Relaxed structures: amorphous Fe62Zr19Ni14B5

A learned potential made each cell by melting and quenching, and DFT then relaxed it at 0 K.

A cell of the glass, with its volume free (B4Fe61Ni14Zr19), relaxed in r2SCAN:
98
Lattice="11.0031 0 0 0 11.0031 0 0 0 11.0031" pbc="T T T"
Ni 10.946 7.918 0.16
Ni 7.274 5.758 0.278
Zr 0.103 0.386 0.413
Fe 4.255 8.51 0.358
Fe 9.022 9.365 0.4
Fe 7.238 3.019 0.545
Zr 0.822 3.959 0.591
Fe 4.177 10.902 0.596
Fe 8.257 0.698 0.953
Fe 5.218 4.768 1.148
Fe 1.776 8.91 1.135
Fe 10.052 5.993 1.207
Fe 3.436 6.431 1.544
Fe 5.843 1.176 1.679
Fe 9.662 2.671 1.759
Fe 5.869 7.095 1.944
Zr 3.069 1.873 1.96
Fe 8.297 7.475 2.051
Zr 6.598 9.779 2.303
Fe 1.102 6.714 2.417
Fe 10.463 8.513 2.433
Fe 2.65 4.527 2.589
Zr 7.974 4.691 2.631
Ni 5.541 3.215 2.679
Fe 0.561 1.577 2.798
B 4.475 0.003 2.861
Fe 7.696 1.956 3.043
Zr 3.579 8.733 3.015
Ni 1.138 10.247 3.001
Ni 0.014 4.476 3.11
Zr 9.481 10.913 3.274
Zr 4.927 5.701 3.897
Fe 10.02 6.354 4.038
Fe 5.56 1.211 4.198
Fe 9.967 2.571 4.311
Fe 1.431 3.037 4.291
Fe 8.662 8.418 4.324
Fe 3.85 3.195 4.364
Ni 7.619 6.23 4.551
Fe 6.16 8.012 4.579
Zr 2.621 0.562 4.824
Fe 5.017 10.045 4.773
Fe 6.283 3.481 4.947
Zr 2.079 5.862 5.081
Fe 7.342 10.279 5.059
Zr 0.202 8.654 5.16
Fe 7.977 1.563 5.394
Fe 2.731 8.656 5.417
Fe 10.886 0.545 5.537
Ni 0.068 4.541 5.705
Zr 8.555 4.19 6.004
Fe 2.535 3.243 6.319
Fe 4.389 4.614 6.302
Fe 4.424 7.291 6.275
Fe 4.627 1.883 6.422
Fe 6.377 5.917 6.606
Fe 0.343 2.473 6.769
Fe 9.15 10.266 6.795
Zr 8.775 7.287 6.944
Fe 6.537 8.791 6.899
Ni 1.362 10.16 6.957
Ni 0.179 6.476 7.133
Zr 4.046 10.035 7.179
Ni 9.278 1.705 7.359
Fe 6.281 3.521 7.412
Fe 2.101 7.79 7.479
Zr 6.732 0.596 7.595
Fe 2.376 1.322 7.732
Fe 9.996 4.272 8.029
Zr 1.644 4.443 8.356
Fe 4.238 5.683 8.416
Fe 0.205 0.551 8.46
Fe 4.053 3.207 8.482
Fe 7.911 5.216 8.669
Fe 6.423 7.154 8.743
Ni 4.148 8.022 8.805
Zr 10.652 8.904 8.801
Fe 7.919 9.216 8.902
Fe 4.353 0.934 9.129
Fe 8.021 2.723 9.099
B 5.936 2.476 9.203
Fe 8.921 0.368 9.527
Fe 10.662 2.542 9.496
Fe 10.638 5.958 9.517
Fe 5.516 9.766 9.626
Ni 5.945 4.413 9.748
Zr 2.408 10.089 9.685
Fe 2.287 1.993 10.132
Fe 8.758 7.189 10.093
Zr 2.184 6.904 10.223
Ni 6.457 0.916 10.308
Fe 9.119 4.33 10.645
Fe 3.344 4.419 10.634
Ni 4.98 6.463 10.569
B 9.138 2.146 10.801
B 7.34 10.231 10.75
Fe 4.731 2.54 10.96
Fe 6.76 8.202 10.998

A cell of the glass, with its volume free (B6Fe63Ni14Zr19), relaxed in r2SCAN:
102
Lattice="11.0997 0 0 0 11.0997 0 0 0 11.0997" pbc="T T T"
Zr 8.968 2.042 0.041
Fe 0.968 4.505 0.11
Fe 1.837 6.835 0.147
Fe 9.674 8.614 0.057
Zr 3.24 9.26 0.086
Fe 0.689 2.065 0.249
Fe 9.589 4.684 0.486
Fe 10.725 10.997 0.622
Fe 4.113 6.418 0.738
Fe 7.396 8.647 0.911
Fe 7.305 4.239 1.013
Fe 6.331 6.354 1.41
Fe 4.846 3.948 1.522
Fe 1.859 0.261 1.638
Fe 4.225 0.788 1.612
Fe 0.888 8.977 1.591
Fe 6.425 1.909 1.702
Fe 8.644 6.575 1.788
Fe 2.413 2.599 1.891
Fe 5.097 8.418 1.937
Fe 11.007 3.463 1.954
Fe 2.51 5.024 1.998
Zr 8.361 10.946 2.293
Fe 2.756 7.522 2.394
B 9.06 4.667 2.506
Zr 0.097 6.179 2.486
Fe 9.744 8.704 2.466
Fe 8.584 2.724 2.618
Fe 10.971 1.248 2.867
Fe 5.671 10.506 2.954
Fe 3.199 9.926 3.064
Fe 4.622 5.984 3.15
B 1.193 10.424 3.349
Ni 4.764 1.763 3.636
Fe 3.639 3.752 3.823
Zr 7.298 7.993 3.778
Ni 7.105 1.394 3.937
Zr 6.48 4.081 3.851
Fe 1.075 8.303 3.916
Fe 1.339 3.599 3.957
Fe 2.139 1.134 4.162
B 9.284 1.559 4.154
Fe 10.198 3.666 4.15
Ni 8.716 5.499 4.327
Fe 2.379 5.911 4.391
Ni 9.78 7.67 4.518
Zr 4.212 7.989 4.837
Zr 10.325 10.386 4.801
Ni 7.027 10.306 4.886
Ni 0.212 5.91 5.306
Ni 8.268 3.017 5.392
Ni 6.319 6.225 5.375
Fe 1.893 9.951 5.391
B 1.915 7.698 5.63
Zr 4.378 10.948 5.613
Fe 4.276 5.049 5.809
Fe 3.874 2.605 5.92
Fe 8.35 0.746 5.978
Fe 6.087 1.755 6.031
Fe 10.661 1.878 5.974
Fe 0.078 8.107 6.368
Ni 6.318 8.66 6.399
Fe 9.943 4.279 6.465
Fe 8.718 9.255 6.475
Fe 1.897 0.926 6.7
Zr 1.586 3.753 6.67
Zr 8.526 6.588 6.75
Fe 2.541 6.361 6.985
Ni 2.911 8.782 7.18
Zr 6.573 3.934 7.296
Fe 6.505 10.871 7.339
Fe 0.307 10.075 7.58
Ni 8.875 2.462 7.782
Fe 11.064 6.151 7.754
Zr 5.414 6.812 7.762
Fe 9.063 11.032 8.02
Zr 4.331 1.6 8.319
Fe 3.882 4.515 8.27
Fe 4.716 9.531 8.482
Fe 10.051 8.222 8.577
Fe 1.471 7.85 8.787
Zr 0.152 1.159 8.892
Zr 7.492 9.048 8.931
Fe 2.517 10.678 8.863
Fe 7.198 1.344 8.987
Zr 10.371 4.06 9.094
Ni 1.724 5.361 9.122
Ni 1.938 2.969 9.195
Fe 3.574 6.814 9.505
B 10.002 10.063 9.577
Fe 7.562 3.774 9.746
Zr 8.066 6.377 10.128
Fe 5.547 5.183 10.217
Fe 0.702 9.447 10.212
Fe 10.797 6.601 10.377
Fe 5.58 7.87 10.486
Fe 5.557 2.646 10.577
Ni 8.471 10.763 10.639
B 1.593 0.148 10.714
Fe 3.114 1.534 10.736
Fe 3.325 4.273 10.715
Zr 5.861 10.881 10.873

A cell of the glass, with its volume free (B4Fe61Ni14Zr19), relaxed in r2SCAN:
98
Lattice="10.984 0 0 0 10.984 0 0 0 10.984" pbc="T T T"
Zr 2.205 0.86 0.033
Zr 4.55 2.853 0.02
Fe 1.858 9.18 0.214
Zr 7.421 3.811 0.321
Fe 8.877 1.648 0.383
Ni 9.969 6.192 0.417
Fe 10.528 10.66 0.589
Zr 4.543 7.608 0.945
Fe 1.88 3.266 0.952
Fe 7.52 6.654 0.953
Fe 6.391 1.109 1.145
Fe 9.995 3.985 1.253
Ni 5.533 5.249 1.458
Fe 6.575 9.469 1.613
Fe 8.818 8.566 1.791
Fe 0.274 8.215 1.887
Fe 4.13 10.576 1.883
Zr 1.184 5.65 2.091
Ni 8.434 10.978 2.138
Zr 10.893 1.603 2.164
Fe 3.601 4.391 2.258
Fe 1.667 10.419 2.363
Ni 8.16 2.322 2.581
Fe 3.252 1.77 2.674
Fe 5.614 2.939 2.724
Ni 9.381 6.093 2.674
Fe 2.705 8.278 2.693
Fe 7.619 4.563 2.813
Ni 10.393 10.055 3.131
Fe 1.535 3.273 3.409
Zr 6.782 7.111 3.422
Ni 5.02 8.962 3.383
Ni 4.099 6.461 3.584
Zr 6.189 0.469 3.868
Fe 8.175 9.413 4.017
Ni 3.274 10.575 4.142
Zr 9.961 3.848 4.165
Ni 10.064 7.732 4.156
Fe 5.683 4.681 4.289
Fe 0.876 0.828 4.402
Fe 9.124 0.919 4.376
Fe 1.227 8.9 4.364
Fe 3.391 4.12 4.546
Fe 7.398 2.795 4.839
Zr 1.711 6.179 5.035
Fe 2.97 1.694 5.241
Fe 7.896 5.198 5.173
Fe 3.68 8.409 5.166
Ni 10.334 9.967 5.472
Fe 5.097 2.717 5.666
Fe 0.972 3.456 5.721
Fe 6.089 8.783 5.674
Fe 8.297 7.511 5.766
Fe 4.902 10.834 6.059
Zr 4.991 6.117 6.365
Fe 10.655 1.334 6.458
B 6.705 3.95 6.533
Fe 10.222 5.44 6.539
Fe 0.05 7.812 6.461
Zr 8.087 10.326 6.543
Zr 1.89 10.415 6.504
Fe 8.938 3.274 6.795
Fe 3.033 3.658 6.811
Fe 2.472 7.842 7.049
Fe 6.803 1.715 7.058
B 1.77 2.017 7.082
Fe 7.873 5.607 7.482
Fe 4.428 9.096 7.613
Fe 6.814 7.857 7.875
Fe 9.159 7.966 7.876
Ni 10.545 10.096 7.929
Fe 0.255 3.377 8.004
Ni 5.07 3.758 7.974
Zr 4.026 1.279 8.084
Zr 2.13 5.604 8.246
Fe 6.497 10.221 8.476
Fe 1.024 1.027 8.625
Fe 7.258 3.604 8.657
Zr 9.219 1.213 8.83
Fe 0.921 8.253 8.763
Fe 10.508 6.199 8.86
Fe 2.496 9.981 8.957
B 5.306 8.19 9.248
Fe 2.36 3.12 9.295
Fe 9.429 4.064 9.445
Fe 3.334 7.759 9.451
Fe 6.549 1.467 9.599
Zr 5.552 5.768 9.648
Fe 8.222 6.243 9.69
B 0.604 10.276 9.728
Fe 6.994 8.355 10.332
Zr 9.816 8.614 10.306
Fe 0.643 4.632 10.398
Zr 4.882 10.335 10.398
Ni 0.046 2.34 10.457
Fe 1.309 6.936 10.736
Fe 7.815 10.562 10.745
Fe 3.076 5.26 10.916

A cell of the glass, with its volume free (B6Fe63Ni14Zr19), relaxed in r2SCAN:
102
Lattice="11.095 0 0 0 11.095 0 0 0 11.095" pbc="T T T"
Fe 0.416 5.819 0.117
Zr 9.401 7.922 0.085
Fe 1.307 8.311 0.07
Ni 6.498 7.845 0.232
Fe 5.237 9.965 0.221
Ni 1.814 2.336 0.544
Fe 3.017 4.714 0.537
Zr 6.562 1.238 0.66
Fe 3.961 7.359 0.709
Fe 10.924 1.102 0.848
B 1.017 4.094 1.048
B 7.209 3.567 1.105
B 2.069 6.557 1.12
Ni 3.092 9.759 1.146
Fe 3.89 1.002 1.301
Fe 9.085 10.814 1.398
Fe 4.864 3.312 1.535
Ni 8.873 2.27 1.634
Zr 6.129 5.697 1.629
Zr 9.273 4.991 1.698
Fe 7.296 9.47 1.741
Fe 0.312 9.867 1.651
Fe 11.018 7.351 2.04
Fe 1.606 0.64 2.391
Ni 0.051 2.98 2.43
Fe 3.645 5.778 2.531
Fe 5.198 8.464 2.451
Fe 1.114 5.462 2.625
Ni 5.629 10.872 2.738
Fe 7.816 7.356 2.848
Zr 2.592 3.105 3.028
Ni 6.942 3.256 2.984
Zr 2.482 8.19 3.004
Ni 10.369 0.753 3.274
Fe 3.503 10.756 3.345
Zr 7.775 0.816 3.739
Fe 5.001 1.922 3.711
Fe 9.204 3.45 3.881
Zr 9.573 9.157 3.894
Fe 4.916 4.343 4.07
Fe 9.778 6.21 4.118
Fe 7.603 5.276 4.173
Fe 6.667 9.332 4.256
Ni 0.536 7.591 4.448
Fe 1.202 10.259 4.428
Fe 0.174 4.343 4.634
Zr 5.376 6.939 4.715
Fe 0.699 1.97 4.751
Zr 2.506 5.694 5
Fe 2.758 0.851 5.164
Fe 4.21 9.386 5.173
Ni 7.928 7.52 5.504
Zr 6.562 3.181 5.815
B 9.945 7.534 5.828
Fe 10.479 11.052 5.929
Fe 2.418 8.157 5.981
Zr 5.332 0.484 6.095
Zr 9.372 2.19 6.106
B 6.82 5.485 6.135
Fe 8.119 10.383 6.058
Zr 3.183 3.115 6.228
Ni 0.176 8.922 6.384
Fe 0.495 6.503 6.614
Fe 6.2 8.931 6.671
Zr 9.164 5.366 6.756
Ni 2.129 10.481 6.83
Fe 4.859 5.13 6.88
Fe 0.512 4.071 6.962
Fe 0.819 1.612 7.195
Fe 4.267 7.566 7.422
Fe 6.682 6.767 7.621
Fe 2.549 5.856 7.665
Fe 4.13 9.915 7.891
Zr 9.036 8.562 7.978
Fe 9.317 0.422 8.21
Fe 3.123 1.313 8.163
Fe 5.031 2.937 8.239
Fe 7.118 4.373 8.235
Fe 6.94 10.721 8.178
Ni 0.274 10.377 8.259
Fe 1.885 8.47 8.363
Fe 9.787 3.042 8.574
Fe 7.315 1.971 8.678
Fe 0.274 6.798 8.931
Fe 6.175 8.54 9.138
Zr 1.672 3.899 9.299
Fe 5.06 0.56 9.466
Fe 0.258 1.489 9.521
B 0.066 8.749 9.472
Fe 9.737 5.27 9.638
Zr 4.853 5.768 9.555
Fe 7.495 6.139 9.932
Fe 3.792 8.677 9.904
Fe 2.432 6.544 10.025
Zr 2.178 10.915 10.194
Fe 9 1.325 10.421
Fe 3.832 2.42 10.433
Fe 7.729 10.201 10.381
Fe 10.339 10.365 10.408
Fe 8.223 3.63 10.48
Ni 5.922 3.669 10.488
Fe 10.566 3.326 10.986
